Relaxed structures from a DFT study of an O vacancy near the interface of amorphous Al2O3 on amorphous InGa3Zn2O8

They can include metastable forms and reference structures, such as a clean host or a free molecule. Learned potentials proposed many of the starting structures, and made any amorphous part.

A periodic cell (Al52Ga30In10O157Zn20, charge +2), relaxed in HSE06:
269
Lattice="11 0 0 0 11 0 0 0 25.3497" pbc="T T T"
Ga 8.425 3.834 0.174
O 7.845 9.35 0.285
O 0.36 9.88 0.312
In 2.578 3.841 0.367
Zn 7.254 0.251 0.543
Zn 3.665 0.638 0.71
O 5.604 7.14 0.696
Ga 5.681 5.228 0.947
Ga 9.617 9.091 0.925
Ga 3.529 7.289 1.049
O 8.989 5.411 1.086
O 5.862 3.182 1.204
In 0.005 6.166 1.195
O 1.589 7.667 1.226
O 3.764 5.334 1.331
O 9.09 2.758 1.533
Zn 0.029 2.883 1.63
O 0.457 0.999 1.74
O 3.059 2.305 1.716
O 3.39 10.089 1.831
Zn 1.543 9.624 1.904
O 6.327 0.388 2.247
O 9.085 10.451 2.208
O 9.926 7.755 2.304
O 0.771 4.504 2.368
Ga 6.096 2.138 2.659
Zn 8.366 6.365 2.683
O 6.03 5.456 2.836
O 4.028 7.732 2.847
Ga 10.399 0.352 3.093
O 7.312 7.93 3.108
Zn 8.806 3.545 3.192
Zn 4.312 4.603 3.241
In 7.372 9.959 3.405
Ga 2.862 2.003 3.498
Ga 5.707 7.21 3.469
Ga 3.972 9.893 3.547
O 0.481 9.812 3.612
O 4.676 2.675 3.859
Ga 10.715 8.094 3.94
O 7.311 2.496 4.013
O 0.982 6.765 3.984
Ga 1.215 4.877 4.109
O 8.941 5.149 4.146
O 2.972 0.369 4.218
O 10.015 1.746 4.273
Zn 2.798 7.218 4.345
O 5.555 9.74 4.435
O 1.763 2.985 4.576
O 3.157 5.254 4.691
O 8.526 10.62 5.041
O 3.141 8.923 5.125
Zn 1.708 10.283 5.149
Ga 8.314 1.458 5.243
O 5.403 7.218 5.328
Ga 5.544 2.607 5.549
O 10.008 8.001 5.602
Zn 10.815 2.817 5.759
O 6.084 4.328 5.875
O 0.526 4.704 5.861
In 8.066 4.787 5.963
Zn 4.727 5.677 6.116
Ga 4.862 8.874 6.075
O 6.664 1.294 6.235
O 8.877 2.809 6.49
In 2.42 3.868 6.543
Zn 10.724 6.357 6.596
O 4.05 2.522 6.697
In 8.949 9.41 6.692
O 0.604 10.294 6.673
O 4.64 10.486 7.073
O 6.939 9.086 7.297
O 0.938 2.519 7.448
O 9.024 5.866 7.351
O 1.31 7.077 7.482
Ga 6.436 10.888 7.493
Zn 1.371 0.642 7.75
O 3.744 5.151 7.698
Ga 0.816 8.779 7.768
O 4.309 8.063 7.893
O 8.529 0.203 8.09
Ga 4.348 1.851 8.368
In 7.9 2.347 8.428
O 10.054 8.872 8.421
O 6.922 4.242 8.702
Zn 2.878 6.814 8.663
Ga 3.821 9.845 8.677
O 3.033 0.706 8.823
O 6.049 1.26 8.774
Ga 5.163 4.686 8.986
O 2.019 9.428 8.955
In 6.064 7.974 9.104
Ga 0.232 2.809 9.185
Zn 8.708 5.274 9.157
O 9.502 3.34 9.453
O 0.103 0.905 9.585
O 4.306 3.191 9.653
Ga 9.422 0.017 9.765
O 1.515 3.972 9.824
O 5.392 9.82 9.775
O 4.918 6.254 9.908
O 7.782 7.185 9.859
Ga 9.473 7.952 9.903
O 10.167 6.316 10.216
Zn 1.798 0.039 10.324
O 8.133 1.156 10.549
Zn 6.206 0.413 10.648
O 2.321 6.881 10.711
Ga 2.926 3.29 10.869
O 9.638 9.531 10.937
In 0.719 5.443 11.194
O 2.901 9.851 11.339
O 2.28 1.689 11.477
In 9.099 2.669 11.704
Ga 4.197 6.415 11.695
Zn 7.64 6.338 11.773
Ga 2.155 8.345 11.949
O 10.899 3.626 12.033
O 3.501 4.635 12.008
O 5.198 1.133 12.123
O 8.083 4.508 12.108
O 5.885 7.101 12.239
Zn 3.612 0.157 12.568
O 10.219 1.096 12.788
Ga 1.004 1.471 12.845
Ga 9.747 9.113 12.804
O 8.347 7.905 12.872
O 0.521 8.306 12.906
O 3.389 7.498 13.05
O 0.706 5.652 13.275
Ga 6.126 1.919 13.465
Ga 6.593 8.319 13.495
O 1.908 0.015 13.551
O 7.978 2.153 13.602
O 5.952 3.73 13.704
Al 0.127 4.083 13.825
Al 7.786 4.137 13.827
Zn 4.077 4.188 13.773
O 6.482 10.111 13.778
O 1.345 2.798 13.997
Al 0.693 7.077 14.244
O 9.675 10.05 14.373
Ga 9.392 0.983 14.565
O 9.499 4.062 14.556
O 7.465 5.66 14.767
Al 3.699 7.531 14.882
O 4.17 5.74 15.031
O 5.754 7.646 15.075
O 3.366 9.335 15.123
O 5.496 1.409 15.163
O 10.283 7.311 15.229
Al 2 10.489 15.209
O 2.041 6.847 15.304
Al 6.446 10.884 15.337
O 3.278 3.464 15.512
Al 5.855 5.826 15.632
Al 8.743 6.525 15.727
O 10.533 1.94 15.824
Al 1.48 2.542 15.798
O 0.802 4.315 15.821
Al 9.944 9.019 15.843
O 8.059 0.4 15.899
Al 2.498 5.163 15.859
O 2.299 0.991 16.055
O 8.292 8.264 16.094
O 0.638 9.679 16.062
Al 4.783 2.752 16.199
Al 9.847 3.601 16.358
O 5.835 4.171 16.497
O 5.747 9.824 16.53
Al 6.623 8.253 16.739
Al 4.083 9.38 16.763
O 8.15 2.897 16.941
O 9.034 5.213 16.907
O 4.072 7.657 16.992
O 6.747 6.418 17.158
Al 7.375 4.444 17.354
Al 8.048 1.237 17.475
O 2.621 5.319 17.599
O 2.908 10.221 17.64
O 4.366 1.982 17.687
O 1.603 2.605 17.765
Al 1.147 9.636 17.809
Al 2.74 1.054 17.925
O 10.394 3.505 18.188
Al 2.924 6.985 18.152
O 10.304 9.143 18.224
O 6.621 0.642 18.332
O 1.48 7.973 18.255
Al 1.278 4.358 18.374
O 9.449 0.853 18.49
O 6.927 8.565 18.468
O 0.979 0.253 18.605
Al 0.006 1.845 18.559
O 0.215 5.752 18.636
Al 7.345 6.867 18.926
Al 9.555 5.082 18.965
Al 10.837 7.467 18.998
O 7.598 4.804 19.073
O 9.085 6.879 19.091
Al 5.222 1.575 19.218
Al 6.479 10.093 19.394
Al 9.564 10.298 19.384
O 3.487 0.947 19.681
O 4.823 9.378 19.656
O 3.579 6.81 19.763
O 6.063 2.932 20.133
O 2.024 4.255 20.067
O 6.081 6.47 20.11
O 8.062 10.092 20.238
O 0.582 1.933 20.268
Al 1.088 0.182 20.498
Al 6.26 4.722 20.515
O 5.826 0.487 20.633
Al 5.016 7.856 20.639
O 2.192 9.757 20.611
O 9.886 4.71 20.689
O 0.271 7.514 20.721
Al 3.867 10.48 20.675
Al 3.064 5.515 20.817
O 10.531 10.388 20.823
Al 1.456 3.047 21.243
O 4.489 4.62 21.398
Al 6.686 1.84 21.462
Al 0.158 5.829 21.543
Al 1.831 8.156 21.542
O 6.341 8.624 21.641
O 1.918 6.265 21.917
O 3.697 8.199 21.893
Al 7.737 9.567 21.897
O 8.365 2.33 21.959
O 7.306 4.868 22.026
Al 8.981 4.18 22.131
O 1.132 0.421 22.304
O 2.816 2.454 22.27
O 0.572 4.009 22.381
O 4.034 10.932 22.486
Al 4.263 3.395 22.648
Al 10.753 10.18 22.616
O 9.223 9.048 22.735
O 5.736 2.437 22.847
O 9.923 6.009 22.817
O 7.247 0.078 22.883
Al 2.612 0.828 23.051
O 0.954 8.837 23.069
Al 6.7 5.769 23.425
O 5.129 6.391 23.445
Al 8.583 1.361 23.457
Al 4.317 7.898 23.485
Al 5.507 10.78 23.478
Al 9.373 7.465 23.553
O 10.078 0.469 23.908
O 9.394 3.698 23.906
Al 0.148 3.972 24.042
O 7.697 7.108 24.049
O 5.471 9.14 24.167
O 4.17 3.481 24.423
O 2.245 0.551 24.722
Al 5.824 2.602 24.745
O 3.017 7.958 24.684
O 7.618 1.94 24.842
O 6.75 4.568 24.806
Al 1.192 8.374 24.799
O 5.295 0.814 24.933
O 1.045 5.136 25.013
O 10.385 7.712 25.004
O 0.666 2.597 25.053
Al 6.663 8.168 25.051
Al 0.517 0.735 25.223

A periodic cell (Al52Ga30In10O157Zn20), relaxed in HSE06:
269
Lattice="11 0 0 0 11 0 0 0 25.3497" pbc="T T T"
Ga 8.381 3.882 0.174
O 7.854 9.356 0.226
O 0.283 9.873 0.248
In 2.562 3.897 0.402
Zn 7.519 0.316 0.706
Zn 3.594 0.691 0.693
O 5.639 7.174 0.715
Ga 9.583 9.069 0.899
Ga 5.569 5.238 0.994
Ga 3.45 7.32 1.004
O 8.942 5.437 1.109
O 3.708 5.457 1.131
O 5.807 3.204 1.216
In 10.968 6.168 1.224
O 1.515 7.692 1.174
O 9.063 2.776 1.496
Zn 0.018 2.854 1.6
O 0.382 0.961 1.689
O 2.992 2.32 1.71
O 3.293 10.112 1.747
Zn 1.45 9.672 1.859
O 8.983 10.523 2.12
O 6.314 0.414 2.247
O 9.873 7.781 2.303
O 0.723 4.474 2.353
Ga 6.065 2.163 2.669
Zn 8.279 6.395 2.696
O 6.007 5.545 2.841
O 3.936 7.798 2.78
Ga 10.311 0.369 3.069
Zn 8.846 3.595 3.162
O 7.274 7.981 3.168
Ga 5.616 7.331 3.408
Ga 2.865 2.059 3.504
Ga 3.836 9.876 3.463
In 7.293 10.001 3.462
O 0.384 9.837 3.563
O 7.343 2.545 3.949
O 4.688 2.621 3.931
O 0.963 6.749 3.902
Ga 10.709 8.08 3.938
Zn 4.801 4.692 4.044
Ga 1.227 4.846 4.085
O 8.896 5.192 4.141
O 2.896 0.381 4.152
O 10.031 1.818 4.211
Zn 2.824 7.122 4.365
O 5.417 9.677 4.368
O 1.73 2.947 4.608
O 3.057 5.186 4.68
O 8.607 10.691 4.934
O 2.932 8.939 5.011
Zn 1.583 10.366 5.101
Ga 8.336 1.524 5.176
O 5.065 7.17 5.224
Ga 5.51 2.547 5.637
O 10.04 8.052 5.618
O 6.016 4.358 5.712
Zn 10.885 2.805 5.769
O 0.516 4.719 5.845
In 8.06 4.788 5.97
Ga 4.559 8.863 5.992
O 6.681 1.242 6.151
O 8.881 2.828 6.452
In 2.488 3.993 6.53
Zn 10.722 6.368 6.588
In 9.1 9.592 6.684
O 0.555 10.331 6.684
O 4.072 2.541 6.787
Zn 5.361 6.038 6.753
O 4.548 10.481 6.977
O 7.089 9.21 7.187
O 9.047 5.836 7.361
Ga 6.316 10.849 7.384
O 1.005 2.498 7.455
O 1.263 7.088 7.532
O 3.738 5.181 7.738
Zn 1.491 0.613 7.794
O 4.09 8.123 7.787
Ga 0.823 8.797 7.792
O 8.813 0.301 8.066
In 8.001 2.269 8.432
Ga 4.433 1.945 8.48
O 10.074 8.922 8.494
O 6.116 1.2 8.714
Zn 2.858 6.759 8.706
In 6.164 7.766 8.694
Ga 3.85 9.83 8.674
O 7.002 4.132 8.762
O 3.163 0.751 8.916
O 1.988 9.616 8.901
Ga 5.264 4.824 9.003
Ga 0.307 2.792 9.179
Zn 8.688 5.235 9.151
O 9.572 3.291 9.472
O 5.504 9.688 9.586
O 0.212 0.928 9.695
O 4.444 3.281 9.739
O 1.573 3.975 9.838
Ga 9.569 10.958 9.756
Ga 9.466 7.945 9.932
O 4.78 6.303 10.024
O 7.765 7.263 9.952
O 10.062 6.258 10.273
Zn 1.889 0.09 10.379
Zn 6.287 0.224 10.559
O 8.201 1.034 10.554
O 2.064 6.958 10.641
Ga 3.004 3.356 10.877
O 9.748 9.504 11
In 0.697 5.447 11.153
O 2.953 9.82 11.337
O 2.403 1.754 11.561
In 9.121 2.588 11.661
Zn 7.796 6.309 11.749
Ga 4.397 6.371 11.821
Ga 2.177 8.304 11.918
O 10.933 3.564 11.973
O 5.322 0.999 12.074
O 8.168 4.446 12.141
O 3.498 4.67 12.085
O 6.051 6.903 12.444
Zn 3.681 0.136 12.545
O 10.292 1.101 12.85
Ga 1.075 1.524 12.87
Ga 9.833 9.105 12.853
O 3.466 7.486 13.012
O 8.481 7.844 12.956
O 0.608 8.329 13.005
O 0.599 5.649 13.275
Ga 6.182 1.843 13.422
O 1.983 0.058 13.551
O 8.023 2.105 13.621
Ga 6.731 8.237 13.564
O 5.983 3.654 13.684
Al 0.047 4.054 13.691
Zn 4.115 4.131 13.794
Al 7.812 4.078 13.837
O 6.563 10.03 13.806
O 1.287 2.864 14.074
Al 0.7 7.051 14.277
O 9.712 10.024 14.441
Ga 9.439 0.946 14.596
O 9.539 4.024 14.598
O 7.503 5.596 14.802
Al 3.739 7.496 14.858
O 4.216 5.706 15.035
O 5.52 1.352 15.131
O 5.786 7.609 15.117
O 3.394 9.299 15.113
Al 2.036 10.471 15.187
O 2.088 6.776 15.27
O 10.335 7.278 15.331
Al 6.486 10.838 15.339
O 3.31 3.426 15.517
Al 5.889 5.788 15.641
Al 8.778 6.488 15.747
O 8.079 0.374 15.92
O 10.556 1.905 15.888
Al 1.466 2.518 15.854
Al 2.563 5.123 15.894
Al 9.974 8.991 15.941
O 2.313 0.97 16.054
O 0.873 4.278 16.117
O 8.294 8.216 16.099
O 0.697 9.652 16.051
Al 4.815 2.695 16.18
Al 9.874 3.568 16.398
O 5.854 4.121 16.49
O 5.771 9.796 16.54
Al 6.629 8.21 16.754
Al 4.106 9.356 16.755
O 9.044 5.176 16.935
O 8.159 2.867 16.956
O 4.088 7.642 17.007
O 6.748 6.368 17.183
Al 7.38 4.412 17.367
Al 8.053 1.21 17.489
O 2.702 5.309 17.63
O 2.936 10.201 17.633
O 4.389 1.938 17.672
O 1.623 2.531 17.815
Al 1.188 9.617 17.786
Al 2.759 1.026 17.929
O 10.272 9.11 18.118
O 10.387 3.458 18.222
Al 1.253 4.343 18.241
Al 2.942 6.977 18.164
O 1.483 7.955 18.244
O 6.627 0.61 18.338
O 9.455 0.816 18.49
O 6.929 8.525 18.479
O 0.973 0.198 18.607
Al 0.015 1.806 18.569
O 0.201 5.734 18.576
Al 7.338 6.823 18.943
Al 9.557 5.053 18.961
Al 10.835 7.43 18.962
O 7.594 4.773 19.087
O 9.081 6.857 19.095
Al 5.226 1.54 19.216
Al 9.56 10.251 19.349
Al 6.471 10.051 19.403
O 4.808 9.35 19.637
O 3.493 0.919 19.673
O 3.558 6.808 19.785
O 1.964 4.255 20.03
O 6.05 2.898 20.133
O 6.05 6.43 20.099
O 8.065 10.082 20.224
O 0.564 1.883 20.279
Al 1.08 0.138 20.492
Al 6.23 4.688 20.525
O 5.811 0.45 20.626
Al 4.999 7.829 20.633
O 2.195 9.731 20.595
O 9.876 4.69 20.681
O 0.279 7.48 20.678
Al 3.872 10.454 20.682
Al 3.028 5.481 20.796
O 10.534 10.313 20.783
Al 1.418 3.046 21.214
O 4.452 4.584 21.382
Al 6.661 1.805 21.478
Al 0.149 5.808 21.532
Al 1.825 8.133 21.527
O 6.347 8.6 21.579
O 1.908 6.248 21.916
O 3.689 8.214 21.883
Al 7.707 9.571 21.886
O 8.335 2.334 21.96
O 7.269 4.866 22.032
Al 8.952 4.2 22.131
O 2.776 2.433 22.238
O 1.106 0.37 22.291
O 0.551 4.003 22.376
O 4.017 10.931 22.485
Al 4.221 3.368 22.647
Al 10.72 10.152 22.593
O 9.189 9.042 22.717
O 5.707 2.432 22.842
O 9.883 6.013 22.77
O 7.203 0.093 22.85
Al 2.579 0.813 23.038
O 0.907 8.798 23.033
Al 6.651 5.757 23.442
O 5.091 6.401 23.416
Al 8.535 1.358 23.451
Al 9.335 7.455 23.534
Al 4.295 7.915 23.481
Al 5.473 10.814 23.528
O 10.031 0.465 23.864
O 9.352 3.73 23.903
Al 0.116 3.957 24.04
O 7.663 7.101 24.022
O 5.469 9.146 24.134
O 4.115 3.462 24.409
O 2.976 8.012 24.647
O 2.183 0.532 24.694
O 7.583 1.914 24.849
Al 5.774 2.598 24.769
O 6.698 4.567 24.819
Al 1.139 8.365 24.772
O 5.197 0.858 24.927
O 0.614 2.575 25.02
O 0.98 5.129 25.018
O 10.342 7.683 24.98
Al 6.656 8.181 25.042
Al 0.461 0.729 25.182

A periodic cell (Al52Ga30In10O157Zn20, charge +1, net moment 1 μB), relaxed in HSE06:
269
Lattice="11 0 0 0 11 0 0 0 25.3497" pbc="T T T"
Ga 8.421 3.859 0.179
O 7.873 9.361 0.255
O 0.356 9.889 0.293
In 2.595 3.885 0.405
Zn 7.287 0.253 0.527
Zn 3.663 0.65 0.692
O 5.641 7.175 0.703
Ga 9.632 9.091 0.918
Ga 5.613 5.229 0.961
Ga 3.532 7.316 1.01
O 9.005 5.431 1.066
O 5.862 3.176 1.215
O 3.753 5.433 1.172
In 0.024 6.171 1.183
O 1.589 7.688 1.189
O 9.106 2.775 1.518
Zn 0.045 2.88 1.618
O 0.467 0.994 1.735
O 3.062 2.293 1.689
O 3.394 10.097 1.8
Zn 1.549 9.639 1.887
O 6.341 0.361 2.214
O 9.105 10.46 2.192
O 0.813 4.498 2.336
O 9.943 7.753 2.292
Ga 6.117 2.103 2.648
Zn 8.369 6.356 2.676
O 6.057 5.499 2.811
O 4.029 7.77 2.822
Ga 10.418 0.348 3.097
O 7.34 7.946 3.091
Zn 8.841 3.523 3.202
Ga 5.713 7.267 3.417
In 7.397 9.969 3.393
Ga 2.88 2.008 3.468
Ga 3.972 9.885 3.519
O 0.499 9.806 3.602
Zn 4.764 4.561 3.825
O 4.712 2.563 3.896
O 1.026 6.752 3.934
Ga 10.751 8.078 3.923
O 7.348 2.461 3.98
Ga 1.288 4.862 4.078
O 8.89 5.14 4.147
O 2.97 0.364 4.188
O 10.037 1.752 4.267
Zn 2.838 7.205 4.333
O 5.565 9.738 4.402
O 1.812 3 4.559
O 3.196 5.265 4.771
O 8.554 10.616 5.028
O 3.164 8.918 5.115
Zn 1.73 10.275 5.145
Ga 8.325 1.45 5.236
O 5.429 7.211 5.297
Ga 5.489 2.503 5.627
O 10.038 7.993 5.584
O 5.944 4.327 5.672
Zn 10.795 2.849 5.755
O 0.524 4.707 5.812
In 7.971 4.773 5.951
Ga 4.902 8.881 6.048
O 6.678 1.261 6.252
Zn 4.716 5.809 6.288
O 8.851 2.82 6.473
In 2.412 3.892 6.557
Zn 10.696 6.329 6.564
In 8.943 9.378 6.672
O 0.63 10.286 6.673
O 4.022 2.504 6.765
O 4.654 10.468 7.072
O 8.976 5.867 7.308
O 6.928 9.051 7.258
O 0.916 2.533 7.442
O 1.277 7.048 7.478
Ga 6.452 10.858 7.538
Zn 1.37 0.664 7.724
O 3.719 5.144 7.77
Ga 0.812 8.764 7.755
O 4.319 8.007 7.86
O 8.497 0.173 8.091
Ga 4.333 1.831 8.437
In 7.896 2.334 8.423
O 10.05 8.884 8.426
O 6.886 4.239 8.58
Zn 2.826 6.831 8.694
Ga 3.827 9.803 8.656
O 3.017 0.661 8.827
O 6.041 1.242 8.8
Ga 5.151 4.674 9.025
O 2.043 9.342 8.959
Zn 8.712 5.272 9.118
In 6.078 7.926 9.076
Ga 0.218 2.798 9.186
O 9.485 3.34 9.461
O 0.097 0.886 9.579
O 4.318 3.17 9.716
O 1.511 3.949 9.842
O 5.407 9.782 9.75
Ga 9.42 10.98 9.757
O 7.798 7.154 9.872
Ga 9.488 7.936 9.904
O 4.942 6.239 9.959
O 10.188 6.296 10.188
Zn 1.779 10.995 10.305
O 8.139 1.12 10.564
Zn 6.22 0.369 10.657
O 2.318 6.865 10.733
Ga 2.911 3.278 10.899
O 9.653 9.505 10.956
In 0.714 5.426 11.2
O 2.888 9.837 11.345
O 2.281 1.662 11.491
In 9.093 2.647 11.702
Ga 4.206 6.404 11.721
Zn 7.644 6.32 11.772
O 10.891 3.607 12.046
O 3.485 4.627 12.037
Ga 2.153 8.33 11.96
O 5.209 1.099 12.133
O 8.078 4.486 12.124
O 5.896 7.064 12.292
Zn 3.599 0.158 12.552
O 10.216 1.079 12.81
Ga 9.752 9.095 12.82
Ga 1 1.45 12.851
O 8.362 7.875 12.904
O 0.527 8.294 12.933
O 3.394 7.494 13.067
O 0.696 5.638 13.289
Ga 6.13 1.894 13.472
Ga 6.61 8.295 13.518
O 1.91 0.001 13.563
O 7.979 2.136 13.622
O 5.951 3.703 13.726
Al 0.12 4.065 13.826
Al 7.785 4.115 13.84
Zn 4.082 4.171 13.784
O 6.499 10.087 13.798
O 1.338 2.781 14.007
Al 0.695 7.061 14.259
O 9.676 10.03 14.397
Ga 9.394 0.963 14.578
O 9.5 4.051 14.572
O 7.465 5.635 14.787
Al 3.703 7.52 14.894
O 4.173 5.726 15.044
O 5.76 7.63 15.101
O 3.377 9.322 15.141
O 5.498 1.388 15.175
Al 2.01 10.474 15.216
O 2.045 6.832 15.316
O 10.293 7.293 15.258
Al 6.45 10.866 15.351
O 3.28 3.448 15.52
Al 5.855 5.811 15.646
Al 8.749 6.508 15.732
O 10.534 1.927 15.844
Al 1.479 2.529 15.804
O 0.807 4.301 15.838
O 8.06 0.387 15.914
Al 2.502 5.147 15.865
Al 9.95 9.002 15.869
O 2.301 0.979 16.062
O 8.294 8.242 16.109
O 0.65 9.664 16.067
Al 4.786 2.736 16.203
Al 9.847 3.589 16.367
O 5.831 4.156 16.512
O 5.754 9.808 16.548
Al 6.626 8.234 16.754
Al 4.09 9.366 16.784
O 9.034 5.202 16.921
O 8.148 2.889 16.95
O 4.072 7.643 17.007
O 6.742 6.398 17.177
Al 7.372 4.435 17.365
Al 8.043 1.229 17.484
O 2.625 5.305 17.605
O 2.909 10.213 17.646
O 4.366 1.969 17.692
O 1.606 2.594 17.771
Al 1.155 9.627 17.81
Al 2.74 1.045 17.928
O 10.396 3.496 18.192
Al 2.919 6.971 18.156
O 10.298 9.133 18.205
O 6.619 0.631 18.339
O 1.479 7.964 18.259
Al 1.274 4.349 18.371
O 9.451 0.848 18.486
O 6.928 8.546 18.483
O 0.975 0.243 18.6
Al 0.007 1.837 18.553
O 0.213 5.745 18.623
Al 7.344 6.848 18.94
Al 9.556 5.074 18.963
Al 10.835 7.456 18.995
O 7.6 4.792 19.085
O 9.084 6.87 19.097
Al 5.22 1.562 19.224
Al 6.475 10.073 19.41
Al 9.569 10.293 19.372
O 4.805 9.37 19.628
O 3.478 0.939 19.684
O 3.576 6.797 19.765
O 6.063 2.915 20.139
O 2.016 4.254 20.068
O 6.072 6.452 20.114
O 8.07 10.108 20.227
O 0.581 1.928 20.26
Al 1.092 0.178 20.49
Al 6.254 4.705 20.528
O 5.814 0.469 20.631
Al 5.012 7.849 20.619
O 2.187 9.749 20.599
O 9.891 4.706 20.684
O 0.274 7.503 20.714
Al 3.865 10.466 20.673
Al 3.063 5.506 20.825
O 10.537 10.379 20.809
Al 1.45 3.041 21.241
O 4.484 4.605 21.403
Al 6.692 1.815 21.471
Al 0.161 5.821 21.546
Al 1.829 8.155 21.537
O 6.35 8.644 21.578
O 8.367 2.342 21.945
O 1.92 6.266 21.921
O 3.703 8.213 21.874
Al 7.739 9.582 21.886
O 7.299 4.87 22.035
Al 8.979 4.195 22.131
O 1.131 0.422 22.29
O 2.812 2.449 22.26
O 0.57 4.008 22.378
O 4.03 10.93 22.481
Al 10.748 10.186 22.607
Al 4.26 3.379 22.655
O 9.219 9.051 22.722
O 5.736 2.426 22.844
O 9.908 6.007 22.801
O 7.247 0.105 22.852
Al 2.608 0.825 23.045
O 0.947 8.841 23.05
Al 6.69 5.769 23.438
O 5.128 6.412 23.422
Al 8.6 1.4 23.454
Al 9.372 7.468 23.544
Al 4.327 7.925 23.47
Al 5.51 10.804 23.471
O 10.077 0.476 23.888
O 9.389 3.687 23.899
Al 0.15 3.952 24.043
O 7.698 7.112 24.031
O 5.506 9.153 24.128
O 4.164 3.458 24.423
O 2.24 0.535 24.707
O 3.025 8.023 24.655
O 7.618 1.945 24.838
Al 5.822 2.607 24.757
O 6.733 4.573 24.817
Al 1.195 8.394 24.783
O 5.298 0.818 24.927
O 0.661 2.581 25.041
O 1.034 5.13 24.996
O 10.391 7.718 24.983
Al 6.681 8.181 25.044
Al 0.52 0.737 25.219
